Relaxed crystal structures

Y2SbO5 (I4mm), relaxed in r2SCAN+rVV10:
{"group": "I4mm", "cell": {"a": 3.913, "c": 15.178}, "sites": [["Y", "2a", 0, 0, 0], ["Y", "2a", 0, 0, 0.3551], ["Sb", "2a", 0, 0, 0.6482], ["O", "2a", 0, 0, 0.7742], ["O", "4b", 0, 0.5, 0.1093], ["O", "4b", 0, 0.5, 0.4245]]}

Y2SbO5 (C2), relaxed in r2SCAN+rVV10:
{"group": "C2", "cell": {"a": 6.401, "b": 10.572, "c": 6.719, "beta": 107.15}, "sites": [["Sb", "2a", 0, 0, 0], ["Y", "2a", 0, 0.3298, 0], ["Y", "2a", 0, 0.6685, 0], ["Sb", "2b", 0, 0.1697, 0.5], ["Y", "2b", 0, 0.4927, 0.5], ["Y", "2b", 0, 0.8086, 0.5], ["O", "4c", 0.889, 0.1478, 0.1283], ["O", "4c", 0.316, -0.0087, 0.1575], ["O", "4c", 0.9091, 0.8588, 0.1541], ["O", "4c", 0.1268, 0.3187, 0.3759], ["O", "4c", 0.1312, 0.6517, 0.3627]]}

Y2SbO5 (P-1), relaxed in r2SCAN+rVV10:
{"group": "P-1", "cell": {"a": 11.385, "b": 11.004, "c": 7.444, "alpha": 90.02, "beta": 89.95, "gamma": 109.38}, "sites": [["Sb", "2i", 0.1555, 0.1308, 0.1241], ["Sb", "2i", 0.1473, 0.1389, 0.6232], ["Y", "2i", 0.1021, 0.4371, 0.1241], ["Y", "2i", 0.1054, 0.4442, 0.6242], ["Y", "2i", 0.1167, 0.7986, 0.1226], ["Y", "2i", 0.1403, 0.7828, 0.6345], ["Y", "2i", 0.366, 0.0157, 0.3774], ["Y", "2i", 0.378, 0.0354, 0.8706], ["Y", "2i", 0.3624, 0.3909, 0.375], ["Y", "2i", 0.3719, 0.3829, 0.8752], ["Sb", "2i", 0.3754, 0.7039, 0.3741], ["Sb", "2i", 0.3763, 0.7028, 0.8775], ["O", "2i", -0.0118, 0.4101, 0.3787], ["O", "2i", -0.0119, 0.4058, 0.8704], ["O", "2i", 0.0013, 0.7837, 0.3865], ["O", "2i", 0.0083, 0.7809, 0.8656], ["O", "2i", 0.2509, 0.1655, 0.3812], ["O", "2i", 0.2567, 0.168, 0.8668], ["O", "2i", 0.2522, 0.5297, 0.3412], ["O", "2i", 0.2572, 0.5268, 0.9102], ["O", "2i", 0.2515, 0.7914, 0.3422], ["O", "2i", 0.2518, 0.787, 0.9127], ["O", "2i", 0.2592, 0.001, 0.1194], ["O", "2i", 0.2647, -0.0207, 0.6322], ["O", "2i", 0.2453, 0.3212, 0.1208], ["O", "2i", 0.2453, 0.3352, 0.6295], ["O", "2i", 0.5087, 0.1141, 0.1563], ["O", "2i", 0.5077, 0.1187, 0.5936], ["O", "2i", 0.5016, 0.3952, 0.1543], ["O", "2i", 0.5034, 0.389, 0.5921], ["O", "2i", 0.4499, 0.7286, 0.1247], ["O", "2i", 0.3123, 0.6833, 0.6262]]}

Y2SbO5 (P-1), relaxed in r2SCAN+rVV10:
{"group": "P-1", "cell": {"a": 7.57, "b": 7.351, "c": 16.216, "alpha": 85.99, "beta": 103.72, "gamma": 90.05}, "sites": [["Sb", "2i", 0.7592, 0.7249, 0.0194], ["Sb", "2i", 0.2538, 0.7685, -0.0073], ["Sb", "2i", 0.9109, 0.7769, 0.3283], ["Sb", "2i", 0.4207, 0.7735, 0.3346], ["Y", "2i", 0.0885, 0.067, 0.1608], ["Y", "2i", 0.0918, 0.5336, 0.1625], ["Y", "2i", 0.5727, 0.0517, 0.1737], ["Y", "2i", 0.5779, 0.5482, 0.1758], ["Y", "2i", 0.915, 0.2704, 0.3344], ["Y", "2i", 0.4199, 0.2816, 0.3406], ["Y", "2i", 0.2416, 0.9865, 0.4889], ["Y", "2i", 0.2385, 0.5174, 0.4886], ["O", "2i", 0.6051, 0.8222, 0.0939], ["O", "2i", 0.3041, 0.5764, 0.0848], ["O", "2i", 0.9864, 0.3212, 0.0731], ["O", "2i", 0.301, 0.1104, 0.083], ["O", "2i", -0.0081, 0.82, 0.0908], ["O", "2i", 0.6255, 0.3199, 0.0937], ["O", "2i", 0.1845, 0.7693, 0.3715], ["O", "2i", 0.6426, 0.7809, 0.2886], ["O", "2i", 0.929, 0.9602, 0.4139], ["O", "2i", 0.9279, 0.5668, 0.4132], ["O", "2i", 0.4846, 0.9621, 0.4162], ["O", "2i", 0.487, 0.5669, 0.4199], ["O", "2i", 0.8913, 0.9953, 0.2459], ["O", "2i", 0.8934, 0.5879, 0.2441], ["O", "2i", 0.3487, 0.9743, 0.2467], ["O", "2i", 0.3563, 0.5781, 0.2554], ["O", "2i", 0.132, 0.2859, 0.2511], ["O", "2i", 0.6174, 0.2859, 0.2578], ["O", "2i", 0.2063, 0.2619, 0.4237], ["O", "2i", 0.7179, 0.261, 0.4292]]}

Y2SbO5 (P1), relaxed in r2SCAN+rVV10:
{"group": "P1", "cell": {"a": 7.649, "b": 7.157, "c": 8.384, "alpha": 77, "beta": 77.79, "gamma": 90.57}, "sites": [["Sb", "1a", 0, 0, 0], ["Sb", "1a", 0.5018, 0.005, -0.0268], ["Sb", "1a", 0.6461, 0.143, 0.3353], ["Sb", "1a", 0.6662, 0.6871, 0.3284], ["Y", "1a", 0.0148, 0.4968, 0], ["Y", "1a", 0.4837, 0.4935, -0.0145], ["Y", "1a", 0.1191, 0.177, 0.3616], ["Y", "1a", 0.1912, 0.6776, 0.3037], ["Y", "1a", 0.3118, 0.3568, 0.65], ["Y", "1a", 0.3161, 0.8352, 0.6406], ["Y", "1a", 0.8316, 0.3368, 0.6884], ["Y", "1a", 0.8334, 0.8324, 0.6837], ["O", "1a", 0.236, 1.0061, 0.0656], ["O", "1a", 0.771, 0.01, 0.913], ["O", "1a", 0.9193, 0.1583, 0.1678], ["O", "1a", 0.967, 0.7398, 0.1526], ["O", "1a", 0.5198, 0.1716, 0.1323], ["O", "1a", 0.4694, 0.7454, 0.1206], ["O", "1a", 0.056, 0.2506, 0.8398], ["O", "1a", 0.067, 0.8583, 0.8221], ["O", "1a", 0.5194, 0.2559, 0.8087], ["O", "1a", 0.5233, 0.8679, 0.789], ["O", "1a", 0.2138, 0.4387, 0.1644], ["O", "1a", 0.6811, 0.4303, 0.2637], ["O", "1a", 0.2817, 0.5533, 0.8237], ["O", "1a", 0.7868, 0.5409, 0.8698], ["O", "1a", 0.3657, 0.146, 0.4908], ["O", "1a", 0.408, 0.6358, 0.4674], ["O", "1a", 0.8372, 0.133, 0.5251], ["O", "1a", 0.7465, 0.6123, 0.5434], ["O", "1a", 0.0996, 0.8608, 0.4839], ["O", "1a", 0.0942, 0.4145, 0.5043]]}

Y2SbO5 (P-1), relaxed in r2SCAN+rVV10:
{"group": "P-1", "cell": {"a": 12.756, "b": 10.153, "c": 7.429, "alpha": 79.7, "beta": 90.14, "gamma": 69.63}, "sites": [["Sb", "2i", 0.1366, 0.018, 0.1205], ["Sb", "2i", 0.1359, 0.0151, 0.62], ["Sb", "2i", 0.3831, 0.3168, 0.0448], ["Sb", "2i", 0.3791, 0.3225, 0.5434], ["Y", "2i", 0.8555, 0.3723, 0.0316], ["Y", "2i", 0.857, 0.3712, 0.5317], ["Y", "2i", 0.3838, -0.0282, 0.3791], ["Y", "2i", 0.378, -0.0062, 0.8814], ["Y", "2i", 0.1029, 0.3325, 0.2927], ["Y", "2i", 0.1114, 0.3272, 0.7918], ["Y", "2i", 0.3756, 0.6439, 0.2121], ["Y", "2i", 0.3696, 0.6805, 0.7073], ["O", "2i", 0.1877, 0.075, 0.3578], ["O", "2i", 0.1858, 0.0795, 0.8528], ["O", "2i", 0.0496, 0.2359, 0.0662], ["O", "2i", 0.0479, 0.2413, 0.5637], ["O", "2i", 0.3062, 0.9189, 0.1387], ["O", "2i", 0.3132, 0.9202, 0.6507], ["O", "2i", 0.8103, 0.2527, 0.3108], ["O", "2i", 0.795, 0.2873, 0.8018], ["O", "2i", 0.916, 0.4454, 0.2614], ["O", "2i", 0.931, 0.4362, 0.7698], ["O", "2i", 0.2226, 0.3589, 0.0619], ["O", "2i", 0.2174, 0.3687, 0.5094], ["O", "2i", 0.4288, 0.1021, 0.1318], ["O", "2i", 0.42, 0.1173, 0.5479], ["O", "2i", 0.3514, 0.5246, 0.9526], ["O", "2i", 0.35, 0.5277, 0.5333], ["O", "2i", 0.5475, 0.2676, 0.0346], ["O", "2i", 0.5459, 0.2746, 0.5799], ["O", "2i", 0.4109, 0.3744, 0.2802], ["O", "2i", 0.3651, 0.2587, 0.8091]]}

Y2SbO5 (P21/c), relaxed in r2SCAN+rVV10:
{"group": "P2_1/c", "cell": {"a": 21.418, "b": 5.387, "c": 7.558, "beta": 91.53}, "sites": [["Sb", "4e", 0.0416, 0.2673, 0.1111], ["Y", "4e", 0.1231, 0.7216, 0.3766], ["Y", "4e", 0.1986, 0.2511, 0.1448], ["Y", "4e", 0.2882, 0.7399, 0.4193], ["Sb", "4e", 0.3787, 0.2392, 0.1397], ["Y", "4e", 0.4516, 0.7308, 0.3575], ["O", "4e", 0.0574, 0.3844, 0.3673], ["O", "4e", 0.1161, 0.4989, 0.0919], ["O", "4e", 0.1038, 1.0015, 0.1627], ["O", "4e", 0.2132, -0.0348, 0.3465], ["O", "4e", 0.2104, 0.4807, 0.4062], ["O", "4e", 0.3015, 0.423, 0.1093], ["O", "4e", 0.3433, 0.9183, 0.2057], ["O", "4e", 0.4354, 0.5147, 0.0848], ["O", "4e", 0.4598, 1.0372, 0.1619], ["O", "4e", 0.381, 0.3973, 0.3881]]}

Y3SbO7 (P21/c), relaxed in r2SCAN+rVV10:
{"group": "P2_1/c", "cell": {"a": 14.648, "b": 5.389, "c": 7.375, "beta": 91.73}, "sites": [["Y", "4e", 0.0535, 0.2573, 0.1311], ["Y", "4e", 0.1871, 0.7477, 0.4159], ["Sb", "4e", 0.321, 0.2375, 0.1352], ["Y", "4e", 0.4312, 0.7234, 0.3605], ["O", "4e", 0.0702, 0.9899, 0.3652], ["O", "4e", 0.0774, 0.4976, 0.395], ["O", "4e", 0.2092, 0.4203, 0.1025], ["O", "4e", 0.2654, 0.9185, 0.1954], ["O", "4e", 0.407, 0.5074, 0.0819], ["O", "4e", 0.4391, 0.0284, 0.1581], ["O", "4e", 0.3258, 0.398, 0.3827]]}

Y2SbO5 (P-1), relaxed in r2SCAN+rVV10:
{"group": "P-1", "cell": {"a": 7.362, "b": 7.555, "c": 15.604, "alpha": 90.07, "beta": 86.05, "gamma": 90.04}, "sites": [["Sb", "2i", -0.0117, 0.2488, -0.0018], ["Sb", "2i", 0.4961, 0.7511, 0.0014], ["Sb", "2i", 0.0191, 0.7515, 0.3301], ["Sb", "2i", 0.5285, 0.749, 0.332], ["Y", "2i", 0.2998, 0.0105, 0.1576], ["Y", "2i", 0.3009, 0.4913, 0.1563], ["Y", "2i", 0.7944, 0.0106, 0.1675], ["Y", "2i", 0.8003, 0.4929, 0.1666], ["Y", "2i", 0.0235, 0.2326, 0.3337], ["Y", "2i", 0.5222, 0.2676, 0.3336], ["Y", "2i", 0.254, 0.9822, 0.4877], ["Y", "2i", 0.2496, 0.5176, 0.4883], ["O", "2i", 0.7607, 0.251, 0.0759], ["O", "2i", 0.2767, 0.7514, 0.0844], ["O", "2i", 0.0569, 0.061, 0.0809], ["O", "2i", 0.0595, 0.4371, 0.0804], ["O", "2i", 0.5785, 0.9458, 0.0777], ["O", "2i", 0.5802, 0.5584, 0.078], ["O", "2i", 0.2667, 0.7497, 0.3752], ["O", "2i", 0.7802, 0.7508, 0.2782], ["O", "2i", 0.9805, 0.948, 0.4142], ["O", "2i", 0.9769, 0.562, 0.4155], ["O", "2i", 0.5468, 0.9289, 0.4212], ["O", "2i", 0.5428, 0.5523, 0.4162], ["O", "2i", 0.0598, 0.9529, 0.2491], ["O", "2i", 0.0652, 0.5637, 0.2448], ["O", "2i", 0.5049, 0.9526, 0.2545], ["O", "2i", 0.5087, 0.5438, 0.2535], ["O", "2i", 0.29, 0.2516, 0.2369], ["O", "2i", 0.7864, 0.2522, 0.2477], ["O", "2i", 0.2597, 0.25, 0.4192], ["O", "2i", 0.7615, 0.2492, 0.4263]]}

Y2SbO5 (P-1), relaxed in r2SCAN+rVV10:
{"group": "P-1", "cell": {"a": 19.203, "b": 6.474, "c": 7.451, "alpha": 73.41, "beta": 90.13, "gamma": 97.29}, "sites": [["Sb", "2i", 0.0987, 0.0286, 0.1177], ["Sb", "2i", 0.0992, 0.0205, 0.6207], ["Sb", "2i", 0.3332, 0.5062, -0.0025], ["Sb", "2i", 0.3337, 0.5016, 0.5041], ["Y", "1c", 0, 0.5, 0], ["Y", "1g", 0, 0.5, 0.5], ["Y", "2i", 0.1554, 0.5106, 0.2487], ["Y", "2i", 0.1616, 0.5048, 0.749], ["Y", "2i", 0.254, -0.0374, 0.3849], ["Y", "2i", 0.255, -0.0098, 0.8788], ["Y", "2i", 0.4223, 0.0356, 0.111], ["Y", "2i", 0.4236, 0.0386, 0.6169], ["Y", "2i", 0.4858, 0.5054, 0.2487], ["O", "2i", 0.1492, 0.1194, 0.3488], ["O", "2i", 0.1501, 0.1242, 0.8405], ["O", "2i", 0.1047, 0.377, 0.0275], ["O", "2i", 0.1041, 0.3824, 0.5337], ["O", "2i", 0.1882, 0.8847, 0.1495], ["O", "2i", 0.1921, 0.8706, 0.6629], ["O", "2i", 0.0552, 0.6603, 0.2095], ["O", "2i", 0.0591, 0.6663, 0.711], ["O", "2i", 0.2397, 0.5847, 0.0104], ["O", "2i", 0.2394, 0.5822, 0.451], ["O", "2i", 0.3126, 0.1739, 0.1126], ["O", "2i", 0.3105, 0.1812, 0.5487], ["O", "2i", 0.3602, 0.8381, 0.8893], ["O", "2i", 0.3619, 0.8201, 0.4591], ["O", "2i", 0.4295, 0.4416, 0.9808], ["O", "2i", 0.4304, 0.4331, 0.5488], ["O", "2i", 0.3654, 0.563, 0.2353], ["O", "2i", 0.3005, 0.4263, 0.7707], ["O", "2i", 0.4807, 0.1509, 0.3331], ["O", "2i", 0.4864, 0.1424, 0.8425]]}

Y2SbO5 (P-1), relaxed in r2SCAN+rVV10:
{"group": "P-1", "cell": {"a": 6.346, "b": 18.749, "c": 7.42, "alpha": 85.27, "beta": 90, "gamma": 79.51}, "sites": [["Sb", "2i", 0.7622, 0.0012, 0.5895], ["Sb", "2i", 0.27, 0.0072, 0.9023], ["Sb", "2i", 0.9214, 0.3328, 0.5348], ["Sb", "2i", 0.9204, 0.3335, 0.0347], ["Y", "2i", 0.8436, 0.1524, 0.8216], ["Y", "2i", 0.8426, 0.1737, 0.3119], ["Y", "2i", 0.3412, 0.1773, 0.5652], ["Y", "2i", 0.3435, 0.1793, 0.0734], ["Y", "2i", 0.3917, 0.3357, 0.7842], ["Y", "2i", 0.456, 0.3369, 0.285], ["Y", "2i", -0.0046, 0.4892, 0.7518], ["Y", "1h", 0.5, 0.5, 0.5], ["Y", "1e", 0.5, 0.5, 0], ["O", "2i", 0.9607, 0.0221, 0.8086], ["O", "2i", 0.4566, 0.0054, 0.6753], ["O", "2i", 0.6972, 0.1123, 0.5637], ["O", "2i", 0.7063, 0.1094, 0.0987], ["O", "2i", 0.213, 0.1225, 0.8338], ["O", "2i", 0.1955, 0.1297, 0.3232], ["O", "2i", 0.5012, 0.2174, 0.8085], ["O", "2i", 0.5049, 0.2191, 0.3097], ["O", "2i", 0.2334, 0.3095, 0.51], ["O", "2i", 0.2327, 0.3099, 0.0705], ["O", "2i", 0.906, 0.4388, 0.4816], ["O", "2i", 0.9052, 0.4393, 0.0435], ["O", "2i", 0.9437, 0.2265, 0.5887], ["O", "2i", 0.9404, 0.2275, 0.024], ["O", "2i", 0.6106, 0.36, 0.5577], ["O", "2i", 0.6093, 0.3605, 0.0015], ["O", "2i", 1, 0.3561, 0.7801], ["O", "2i", 0.8448, 0.3097, 0.2896], ["O", "2i", 0.3424, 0.4555, 0.7589], ["O", "2i", 0.3491, 0.4577, 0.2591]]}

Y2SbO5 (P21), relaxed in r2SCAN+rVV10:
{"group": "P2_1", "cell": {"a": 6.356, "b": 7.436, "c": 18.373, "beta": 88.91}, "sites": [["Sb", "2a", 0.0167, 0.5506, 0.0043], ["Sb", "2a", 0.5293, 0.8527, 0.0076], ["Sb", "2a", 0.343, 0.5906, 0.3329], ["Sb", "2a", 0.3392, 0.09, 0.3343], ["Y", "2a", 0.1698, 0.8375, 0.1542], ["Y", "2a", 0.1865, 0.336, 0.1751], ["Y", "2a", 0.69, 0.5809, 0.173], ["Y", "2a", 0.6839, 0.0997, 0.1813], ["Y", "2a", 0.8114, 0.839, 0.3352], ["Y", "2a", 0.8774, 0.342, 0.3373], ["Y", "2a", 0.4907, 0.8404, 0.4893], ["Y", "2a", 0.0015, 0.59, 0.5003], ["O", "2a", 0.2265, 0.764, 0.0209], ["O", "2a", 0.7107, 0.6257, 0.0235], ["O", "2a", 0.0167, 0.5725, 0.1189], ["O", "2a", 0.0192, 0.1104, 0.1086], ["O", "2a", 0.5217, 0.8675, 0.1167], ["O", "2a", 0.5147, 0.3331, 0.1323], ["O", "2a", 0.8559, 0.8404, 0.2158], ["O", "2a", 0.8674, 0.3397, 0.2195], ["O", "2a", 0.6426, 0.5594, 0.3111], ["O", "2a", 0.6399, 0.1215, 0.3109], ["O", "2a", 0.3724, 0.559, 0.4393], ["O", "2a", 0.375, 0.1212, 0.4398], ["O", "2a", 0.3193, 0.6261, 0.2264], ["O", "2a", 0.3068, 0.0536, 0.2289], ["O", "2a", 0.0445, 0.6197, 0.358], ["O", "2a", 0.0411, 0.0629, 0.3609], ["O", "2a", 0.4313, 0.8404, 0.357], ["O", "2a", 0.2538, 0.3404, 0.3093], ["O", "2a", 0.821, 0.8385, 0.455], ["O", "2a", 0.829, 0.3414, 0.4579]]}

Y3SbO7 (Amm2), relaxed in r2SCAN+rVV10:
{"group": "Amm2", "cell": {"a": 3.78, "b": 7.371, "c": 10.454}, "sites": [["Sb", "2a", 0, 0, 0], ["Y", "2a", 0, 0, 0.5006], ["Y", "4e", 0.5, 0.2586, 0.2638], ["O", "2b", 0.5, 0, 0.9483], ["O", "4d", 0, 0.1895, 0.1305], ["O", "4d", 0, 0.2107, 0.8793], ["O", "2b", 0.5, 0, 0.6362], ["O", "2b", 0.5, 0, 0.3692]]}

Y2SbO5 (P21/m), relaxed in r2SCAN+rVV10:
{"group": "P2_1/m", "cell": {"a": 9.185, "b": 7.595, "c": 12.41, "beta": 92.4}, "sites": [["Y", "2e", 0.0097, 0.25, 0.4774], ["Y", "2e", 0.3528, 0.25, 0.6656], ["Y", "2e", 0.652, 0.25, 0.8346], ["Y", "2e", 0.9848, 0.25, 0.9867], ["Y", "4f", 0.3169, 0.5191, 0.4269], ["Y", "4f", 0.321, 0.0182, 0.9266], ["Sb", "2e", 0.3495, 0.25, 0.1725], ["Sb", "2e", 0.6478, 0.25, 0.329], ["Sb", "4f", 0.0036, 0.5039, 0.2493], ["O", "2e", 0.2236, 0.25, 0.03], ["O", "2e", 0.2554, 0.25, 0.4929], ["O", "2e", 0.4133, 0.25, 0.8424], ["O", "2e", 0.6012, 0.25, 0.6593], ["O", "2e", 0.7388, 0.25, 0.0022], ["O", "2e", 0.7677, 0.25, 0.4672], ["O", "2e", 0.944, 0.25, 0.797], ["O", "2e", 0.9809, 0.25, 0.2898], ["O", "4f", 0.0542, 0.5209, 0.9035], ["O", "4f", 0.0567, 0.5363, 0.4037], ["O", "4f", 0.2024, 0.0454, 0.7295], ["O", "4f", 0.2171, 0.0287, 0.2334], ["O", "4f", 0.4402, 0.041, 0.0936], ["O", "4f", 0.4448, 0.544, 0.5984]]}
